Relaxed structures from a DFT study of Ti on Ge's site in Ge (Fd-3m); at the measured lattice

They can include metastable forms, forms that only their symmetry keeps from distorting, and reference structures, such as a clean host or a free molecule. Many lattices were held, and may come from another functional. Learned potentials proposed many of the starting structures, and made any amorphous part.

A supercell with the defect (215 Ge and 1 Ti atoms), relaxed in r2SCAN:
216
Lattice="-16.9712 0.0001 0 -0.0001 16.9732 0 0 0 -16.9735" pbc="T T T"
Ge -16.265 0.708 -16.265
Ge -10.602 0.712 -16.265
Ge -4.951 0.708 -16.264
Ge -13.436 3.535 -16.265
Ge -7.782 3.532 -16.265
Ge -2.122 3.536 -16.266
Ge -16.268 6.366 -16.263
Ge -10.606 6.364 -16.265
Ge -4.963 6.351 -16.264
Ge -13.433 9.194 -16.266
Ge -7.779 9.193 -16.266
Ge -10.607 12.022 -16.265
Ge -4.95 12.019 -16.264
Ge -13.42 14.868 -16.266
Ge -7.78 14.851 -16.265
Ge -2.121 14.854 -16.267
Ge -2.147 9.168 -16.24
Ge -16.226 12.062 -16.225
Ge -12.02 2.122 -14.851
Ge -6.365 2.122 -14.851
Ge -0.707 2.123 -14.852
Ge -3.537 4.949 -14.851
Ge -14.85 4.951 -14.852
Ge -9.192 4.95 -14.851
Ge -12.02 7.78 -14.852
Ge -6.366 7.778 -14.851
Ge -9.191 10.609 -14.852
Ge -12.02 13.438 -14.852
Ge -6.363 13.437 -14.852
Ge -14.849 16.268 -14.852
Ge -9.192 16.267 -14.851
Ge -3.535 16.267 -14.852
Ge -0.716 7.764 -14.835
Ge -14.833 10.611 -14.837
Ge -3.552 10.599 -14.836
Ge -0.706 13.454 -14.836
Ge -13.436 0.707 -13.436
Ge -7.779 0.706 -13.436
Ge -2.123 0.708 -13.436
Ge -16.265 3.535 -13.436
Ge -10.608 3.535 -13.436
Ge -4.952 3.534 -13.435
Ge -13.437 6.364 -13.437
Ge -7.78 6.363 -13.435
Ge -2.123 6.351 -13.424
Ge -16.267 9.191 -13.438
Ge -10.606 9.192 -13.436
Ge -4.964 9.192 -13.424
Ge -13.424 12.023 -13.422
Ge -7.78 12.022 -13.436
Ge -2.125 12.019 -13.437
Ge -4.951 14.85 -13.437
Ge -16.264 14.863 -13.422
Ge -10.608 14.851 -13.436
Ge -14.848 2.123 -12.023
Ge -9.192 2.122 -12.023
Ge -3.536 2.122 -12.022
Ge -0.706 4.942 -12.015
Ge -12.021 4.952 -12.024
Ge -6.364 4.951 -12.023
Ge -14.85 7.78 -12.024
Ge -9.192 7.779 -12.023
Ge -3.537 7.778 -12.021
Ge -12.011 10.606 -12.015
Ge -6.372 10.61 -12.015
Ge -0.706 10.609 -12.024
Ge -14.848 13.438 -12.02
Ge -9.191 13.438 -12.023
Ge -3.535 13.437 -12.023
Ge -12.02 16.267 -12.023
Ge -6.363 16.266 -12.024
Ge -0.709 16.277 -12.015
Ge -16.262 0.711 -10.603
Ge -10.607 0.707 -10.607
Ge -4.951 0.706 -10.608
Ge -13.435 3.536 -10.608
Ge -7.779 3.535 -10.608
Ge -2.123 3.532 -10.604
Ge -16.265 6.363 -10.607
Ge -10.608 6.363 -10.608
Ge -4.952 6.363 -10.606
Ge -13.436 9.192 -10.607
Ge -7.783 9.192 -10.604
Ge -2.122 9.193 -10.608
Ge -16.266 12.021 -10.607
Ge -10.604 12.025 -10.603
Ge -4.952 12.022 -10.607
Ge -13.435 14.852 -10.607
Ge -7.779 14.852 -10.608
Ge -2.123 14.852 -10.607
Ge -12.02 2.122 -9.194
Ge -6.364 2.122 -9.195
Ge -0.708 2.124 -9.196
Ge -14.848 4.951 -9.195
Ge -9.192 4.951 -9.195
Ge -3.536 4.95 -9.194
Ge -12.02 7.779 -9.194
Ge -6.365 7.779 -9.194
Ge -0.707 7.78 -9.195
Ge -14.848 10.609 -9.195
Ge -9.191 10.608 -9.196
Ge -3.535 10.609 -9.195
Ge -12.02 13.439 -9.194
Ge -6.364 13.438 -9.195
Ge -0.707 13.439 -9.195
Ge -14.848 16.267 -9.194
Ge -9.192 16.267 -9.194
Ge -3.537 16.267 -9.194
Ge -13.435 0.706 -7.778
Ge -7.779 0.707 -7.779
Ge -2.123 0.712 -7.785
Ge -16.262 3.531 -7.783
Ge -10.607 3.535 -7.779
Ge -4.951 3.535 -7.778
Ge -13.436 6.363 -7.779
Ge -7.779 6.363 -7.778
Ge -2.123 6.363 -7.781
Ge -16.265 9.193 -7.78
Ge -10.602 9.192 -7.785
Ge -4.951 9.192 -7.781
Ge -13.436 12.023 -7.78
Ge -7.784 12.025 -7.783
Ge -2.123 12.022 -7.78
Ge -16.264 14.851 -7.78
Ge -10.608 14.852 -7.778
Ge -4.952 14.851 -7.779
Ge -14.848 2.122 -6.366
Ge -9.192 2.122 -6.366
Ge -3.536 2.122 -6.366
Ge -0.709 4.943 -6.376
Ge -12.02 4.951 -6.366
Ge -6.363 4.952 -6.365
Ge -14.849 7.78 -6.367
Ge -9.192 7.779 -6.366
Ge -3.535 7.779 -6.366
Ge -12.009 10.611 -6.377
Ge -6.372 10.606 -6.376
Ge -0.705 10.61 -6.368
Ge -14.85 13.437 -6.365
Ge -9.193 13.439 -6.366
Ge -3.536 13.438 -6.367
Ge -12.021 16.266 -6.365
Ge -6.364 16.267 -6.366
Ge -0.705 16.278 -6.377
Ge -16.264 0.708 -4.951
Ge -10.608 0.706 -4.951
Ge -4.951 0.707 -4.95
Ge -13.435 3.534 -4.951
Ge -7.779 3.536 -4.951
Ge -2.123 3.534 -4.951
Ge -16.264 6.35 -4.962
Ge -10.608 6.364 -4.95
Ge -13.419 9.193 -4.967
Ge -7.78 9.192 -4.951
Ge -2.121 9.194 -4.953
Ge -10.607 12.023 -4.95
Ge -4.966 12.023 -4.962
Ge -7.78 14.852 -4.951
Ge -2.122 14.867 -4.967
Ge -4.951 6.364 -4.949
Ge -16.266 12.022 -4.95
Ge -13.437 14.85 -4.949
Ge -0.706 7.765 -3.552
Ge -14.83 10.602 -3.557
Ge -3.551 10.611 -3.553
Ge -0.714 13.457 -3.555
Ge -12.02 2.122 -3.538
Ge -6.364 2.123 -3.537
Ge -0.707 2.122 -3.538
Ge -14.849 4.948 -3.537
Ge -9.191 4.951 -3.537
Ge -3.535 4.951 -3.536
Ge -12.02 7.78 -3.536
Ge -6.364 7.78 -3.536
Ge -9.192 10.609 -3.538
Ge -12.021 13.437 -3.536
Ge -6.367 13.438 -3.537
Ge -14.85 16.266 -3.537
Ge -9.193 16.267 -3.538
Ge -3.536 16.268 -3.537
Ge -16.225 9.154 -2.161
Ge -2.163 12.061 -2.16
Ge -13.436 0.708 -2.122
Ge -7.784 0.71 -2.124
Ge -2.123 0.708 -2.121
Ge -16.266 3.534 -2.12
Ge -10.604 3.531 -2.124
Ge -4.952 3.535 -2.121
Ge -13.424 6.35 -2.122
Ge -7.78 6.363 -2.121
Ge -2.125 6.365 -2.118
Ge -10.607 9.193 -2.121
Ge -4.95 9.191 -2.119
Ge -13.437 12.021 -2.12
Ge -7.78 12.021 -2.12
Ge -16.265 14.851 -2.121
Ge -10.607 14.851 -2.122
Ge -4.965 14.864 -2.122
Ge -14.848 2.123 -0.708
Ge -9.191 2.124 -0.707
Ge -3.535 2.123 -0.707
Ge -12.011 4.943 -0.705
Ge -6.372 4.943 -0.709
Ge -0.706 4.952 -0.708
Ge -14.834 7.765 -0.709
Ge -9.191 7.78 -0.708
Ge -3.552 7.764 -0.698
Ge -12.018 10.61 -0.709
Ge -6.363 10.609 -0.708
Ti -0.695 10.62 -0.719
Ge -9.192 13.439 -0.708
Ge -14.83 13.457 -0.701
Ge -3.551 13.454 -0.709
Ge -12.01 16.278 -0.71
Ge -6.372 16.277 -0.705
Ge -0.705 16.269 -0.709
